Relaxed crystal structures

ScGa4N5 (R3m), relaxed in r2SCAN:
{"group": "R3m", "cell": {"a": 3.154, "c": 39.342}, "sites": [["Sc", "3a", 0, 0, 0], ["Ga", "3a", 0, 0, 0.1342], ["Ga", "3a", 0, 0, 0.2669], ["Ga", "3a", 0, 0, 0.4007], ["Ga", "3a", 0, 0, 0.534], ["N", "3a", 0, 0, 0.0854], ["N", "3a", 0, 0, 0.2181], ["N", "3a", 0, 0, 0.4852], ["N", "3a", 0, 0, 0.6198], ["N", "3a", 0, 0, 0.6918]]}

ScGa4N5 (P3m1), relaxed in r2SCAN:
{"group": "P3m1", "cell": {"a": 3.183, "c": 103.977}, "sites": [["N", "1a", 0, 0, 0], ["Ga", "1a", 0, 0, 0.0182], ["N", "1c", "2/3", "1/3", 0.0249], ["Ga", "1c", "2/3", "1/3", 0.0435], ["N", "1b", "1/3", "2/3", 0.0498], ["Ga", "1b", "1/3", "2/3", 0.0685], ["N", "1c", "2/3", "1/3", 0.0747], ["Ga", "1c", "2/3", "1/3", 0.0934], ["N", "1b", "1/3", "2/3", 0.0997], ["Ga", "1b", "1/3", "2/3", 0.1184], ["N", "1c", "2/3", "1/3", 0.1246], ["Ga", "1c", "2/3", "1/3", 0.1433], ["N", "1b", "1/3", "2/3", 0.1496], ["Ga", "1b", "1/3", "2/3", 0.1683], ["N", "1c", "2/3", "1/3", 0.1745], ["Ga", "1c", "2/3", "1/3", 0.1932], ["N", "1b", "1/3", "2/3", 0.1995], ["Ga", "1b", "1/3", "2/3", 0.2182], ["N", "1c", "2/3", "1/3", 0.2244], ["Ga", "1c", "2/3", "1/3", 0.2431], ["N", "1b", "1/3", "2/3", 0.2494], ["Ga", "1b", "1/3", "2/3", 0.2681], ["N", "1c", "2/3", "1/3", 0.2743], ["Ga", "1c", "2/3", "1/3", 0.293], ["N", "1b", "1/3", "2/3", 0.2993], ["Ga", "1b", "1/3", "2/3", 0.318], ["N", "1c", "2/3", "1/3", 0.3242], ["Ga", "1c", "2/3", "1/3", 0.3429], ["N", "1b", "1/3", "2/3", 0.3491], ["Ga", "1b", "1/3", "2/3", 0.3679], ["N", "1c", "2/3", "1/3", 0.3741], ["Ga", "1c", "2/3", "1/3", 0.3928], ["N", "1b", "1/3", "2/3", 0.399], ["Ga", "1b", "1/3", "2/3", 0.4177], ["N", "1c", "2/3", "1/3", 0.424], ["Ga", "1c", "2/3", "1/3", 0.4427], ["N", "1b", "1/3", "2/3", 0.4489], ["Ga", "1b", "1/3", "2/3", 0.4676], ["N", "1c", "2/3", "1/3", 0.4739], ["Ga", "1c", "2/3", "1/3", 0.4926], ["N", "1b", "1/3", "2/3", 0.4988], ["Ga", "1b", "1/3", "2/3", 0.5175], ["N", "1c", "2/3", "1/3", 0.5238], ["Ga", "1c", "2/3", "1/3", 0.5425], ["N", "1b", "1/3", "2/3", 0.5487], ["Ga", "1b", "1/3", "2/3", 0.5674], ["N", "1c", "2/3", "1/3", 0.5737], ["Ga", "1c", "2/3", "1/3", 0.5924], ["N", "1b", "1/3", "2/3", 0.5986], ["Ga", "1b", "1/3", "2/3", 0.6173], ["N", "1c", "2/3", "1/3", 0.6236], ["Ga", "1c", "2/3", "1/3", 0.6423], ["N", "1b", "1/3", "2/3", 0.6485], ["Ga", "1b", "1/3", "2/3", 0.6672], ["N", "1c", "2/3", "1/3", 0.6735], ["Ga", "1c", "2/3", "1/3", 0.6922], ["N", "1b", "1/3", "2/3", 0.6984], ["Ga", "1b", "1/3", "2/3", 0.7171], ["N", "1c", "2/3", "1/3", 0.7234], ["Ga", "1c", "2/3", "1/3", 0.7421], ["N", "1b", "1/3", "2/3", 0.7484], ["Ga", "1b", "1/3", "2/3", 0.767], ["N", "1c", "2/3", "1/3", 0.7735], ["Ga", "1c", "2/3", "1/3", 0.792], ["N", "1b", "1/3", "2/3", 0.7994], ["Sc", "1a", 0, 0, 0.8152], ["N", "1c", "2/3", "1/3", 0.8259], ["Sc", "1b", "1/3", "2/3", 0.8398], ["N", "1a", 0, 0, 0.8512], ["Sc", "1c", "2/3", "1/3", 0.8646], ["N", "1b", "1/3", "2/3", 0.8762], ["Sc", "1a", 0, 0, 0.8896], ["N", "1c", "2/3", "1/3", 0.9012], ["Sc", "1b", "1/3", "2/3", 0.9146], ["N", "1a", 0, 0, 0.9262], ["Sc", "1c", "2/3", "1/3", 0.9395], ["N", "1b", "1/3", "2/3", 0.9511], ["Sc", "1a", 0, 0, 0.9646], ["N", "1c", "2/3", "1/3", 0.976], ["Sc", "1b", "1/3", "2/3", 0.99]]}

ScGa4N5 (Pmn21), relaxed in r2SCAN:
{"group": "Pmn2_1", "cell": {"a": 3.175, "b": 63.721, "c": 4.519}, "sites": [["Sc", "2a", 0, 0.5865, 0.33], ["Sc", "2a", 0, 0.4372, 0.3442], ["Sc", "2a", 0, 0.5371, 0.3473], ["Sc", "2a", 0, 0.4873, 0.3483], ["Ga", "2a", 0, 0.0125, 0.7382], ["Ga", "2a", 0, 0.9626, 0.7382], ["Ga", "2a", 0, 0.0623, 0.7382], ["Ga", "2a", 0, 0.9128, 0.7382], ["Ga", "2a", 0, 0.1121, 0.7381], ["Ga", "2a", 0, 0.863, 0.7381], ["Ga", "2a", 0, 0.162, 0.7381], ["Ga", "2a", 0, 0.8131, 0.7381], ["Ga", "2a", 0, 0.2118, 0.7381], ["Ga", "2a", 0, 0.7633, 0.7381], ["Ga", "2a", 0, 0.2616, 0.7382], ["Ga", "2a", 0, 0.7135, 0.7381], ["Ga", "2a", 0, 0.3115, 0.7381], ["Ga", "2a", 0, 0.6638, 0.7373], ["Ga", "2a", 0, 0.3617, 0.7424], ["Ga", "2a", 0, 0.6145, 0.7489], ["N", "2a", 0, 0.9875, -0.0118], ["N", "2a", 0, 0.0374, -0.0118], ["N", "2a", 0, 0.9377, -0.0118], ["N", "2a", 0, 0.0872, -0.0119], ["N", "2a", 0, 0.8879, -0.0119], ["N", "2a", 0, 0.137, -0.0119], ["N", "2a", 0, 0.838, -0.0119], ["N", "2a", 0, 0.1869, -0.0119], ["N", "2a", 0, 0.7882, -0.0119], ["N", "2a", 0, 0.2367, -0.0119], ["N", "2a", 0, 0.7384, -0.0118], ["N", "2a", 0, 0.2865, -0.0119], ["N", "2a", 0, 0.6886, -0.0117], ["N", "2a", 0, 0.3364, -0.0118], ["N", "2a", 0, 0.639, -0.0089], ["N", "2a", 0, 0.387, -0.0262], ["N", "2a", 0, 0.5857, 0.8708], ["N", "2a", 0, 0.4372, 0.8507], ["N", "2a", 0, 0.5371, 0.8498], ["N", "2a", 0, 0.4873, 0.8492]]}

ScGa4N5 (Cmc21), relaxed in r2SCAN:
{"group": "Cmc2_1", "cell": {"a": 3.243, "b": 28.364, "c": 5.179}, "sites": [["Sc", "4a", 0, 0.2697, 0.01], ["Ga", "4a", 0, 0.0647, 0.0134], ["Ga", "4a", 0, 0.4681, 0.0134], ["Ga", "4a", 0, 0.6616, 0.0141], ["Ga", "4a", 0, 0.872, 0.0125], ["N", "4a", 0, 0.2714, 0.4167], ["N", "4a", 0, 0.0632, 0.391], ["N", "4a", 0, 0.4669, 0.3912], ["N", "4a", 0, 0.6594, 0.3899], ["N", "4a", 0, 0.8701, 0.3903]]}

ScGa4N5 (P3m1), no spin, relaxed in r2SCAN:
{"group": "P3m1", "cell": {"a": 3.193, "c": 39.11}, "sites": [["N", "1a", 0, 0, 0], ["Ga", "1a", 0, 0, 0.0487], ["N", "1b", "1/3", "2/3", 0.0659], ["Ga", "1b", "1/3", "2/3", 0.1152], ["N", "1a", 0, 0, 0.1323], ["Ga", "1a", 0, 0, 0.1816], ["N", "1b", "1/3", "2/3", 0.1986], ["Ga", "1b", "1/3", "2/3", 0.2479], ["N", "1a", 0, 0, 0.265], ["Ga", "1a", 0, 0, 0.3143], ["N", "1b", "1/3", "2/3", 0.3313], ["Ga", "1b", "1/3", "2/3", 0.3806], ["N", "1a", 0, 0, 0.3977], ["Ga", "1a", 0, 0, 0.447], ["N", "1b", "1/3", "2/3", 0.464], ["Ga", "1b", "1/3", "2/3", 0.5133], ["N", "1a", 0, 0, 0.5304], ["Ga", "1a", 0, 0, 0.5797], ["N", "1b", "1/3", "2/3", 0.5967], ["Ga", "1b", "1/3", "2/3", 0.646], ["N", "1a", 0, 0, 0.6631], ["Ga", "1a", 0, 0, 0.7124], ["N", "1b", "1/3", "2/3", 0.7294], ["Ga", "1b", "1/3", "2/3", 0.7786], ["N", "1a", 0, 0, 0.798], ["Sc", "1c", "2/3", "1/3", 0.8421], ["N", "1b", "1/3", "2/3", 0.8667], ["Sc", "1a", 0, 0, 0.9095], ["N", "1c", "2/3", "1/3", 0.9342], ["Sc", "1b", "1/3", "2/3", 0.9776]]}

ScGa4N5 (Pmn21), relaxed in r2SCAN:
{"group": "Pmn2_1", "cell": {"a": 3.163, "b": 28.444, "c": 5.13}, "sites": [["Sc", "2a", 0, 0.0259, 0], ["Sc", "2a", 0, 0.9164, 0.0016], ["Ga", "2a", 0, 0.1265, 0.9712], ["Ga", "2a", 0, 0.1914, 0.4773], ["Ga", "2a", 0, 0.3212, 0.9741], ["Ga", "2a", 0, 0.3864, 0.4743], ["Ga", "2a", 0, 0.5162, 0.9742], ["Ga", "2a", 0, 0.5812, 0.4742], ["Ga", "2a", 0, 0.7109, 0.9747], ["Ga", "2a", 0, 0.7764, 0.4735], ["N", "2a", 0, 0.0246, 0.5628], ["N", "2a", 0, 0.1283, 0.596], ["N", "2a", 0, 0.1903, 0.0975], ["N", "2a", 0, 0.3219, 0.5958], ["N", "2a", 0, 0.3859, 0.0958], ["N", "2a", 0, 0.5166, 0.5957], ["N", "2a", 0, 0.5808, 0.0958], ["N", "2a", 0, 0.7118, 0.5959], ["N", "2a", 0, 0.7751, 0.096], ["N", "2a", 0, 0.9151, 0.5655]]}

ScGa4N5 (Pmn21), no spin, relaxed in r2SCAN:
{"group": "Pmn2_1", "cell": {"a": 3.164, "b": 56.804, "c": 5.123}, "sites": [["Sc", "2a", 0, 0.0133, 0], ["Sc", "2a", 0, 0.9589, 0.0032], ["Sc", "2a", 0, 0.0675, -0.0052], ["Sc", "2a", 0, 0.9039, 0.0005], ["Ga", "2a", 0, 0.1178, 0.9683], ["Ga", "2a", 0, 0.1503, 0.4753], ["Ga", "2a", 0, 0.2153, 0.9719], ["Ga", "2a", 0, 0.2479, 0.4721], ["Ga", "2a", 0, 0.313, 0.972], ["Ga", "2a", 0, 0.3455, 0.472], ["Ga", "2a", 0, 0.4106, 0.972], ["Ga", "2a", 0, 0.443, 0.472], ["Ga", "2a", 0, 0.5082, 0.972], ["Ga", "2a", 0, 0.5406, 0.472], ["Ga", "2a", 0, 0.6057, 0.972], ["Ga", "2a", 0, 0.6382, 0.472], ["Ga", "2a", 0, 0.7033, 0.972], ["Ga", "2a", 0, 0.7359, 0.472], ["Ga", "2a", 0, 0.8008, 0.9725], ["Ga", "2a", 0, 0.8336, 0.4713], ["N", "2a", 0, 0.0131, 0.5583], ["N", "2a", 0, 0.9586, 0.5548], ["N", "2a", 0, 0.0671, 0.5641], ["N", "2a", 0, 0.9033, 0.562], ["N", "2a", 0, 0.1187, 0.5936], ["N", "2a", 0, 0.1496, 0.0952], ["N", "2a", 0, 0.2156, 0.5934], ["N", "2a", 0, 0.2477, 0.0933], ["N", "2a", 0, 0.3131, 0.5933], ["N", "2a", 0, 0.3454, 0.0933], ["N", "2a", 0, 0.4107, 0.5933], ["N", "2a", 0, 0.443, 0.0933], ["N", "2a", 0, 0.5082, 0.5933], ["N", "2a", 0, 0.5405, 0.0933], ["N", "2a", 0, 0.6058, 0.5933], ["N", "2a", 0, 0.6381, 0.0933], ["N", "2a", 0, 0.7035, 0.5933], ["N", "2a", 0, 0.7357, 0.0933], ["N", "2a", 0, 0.8013, 0.5935], ["N", "2a", 0, 0.833, 0.0936]]}
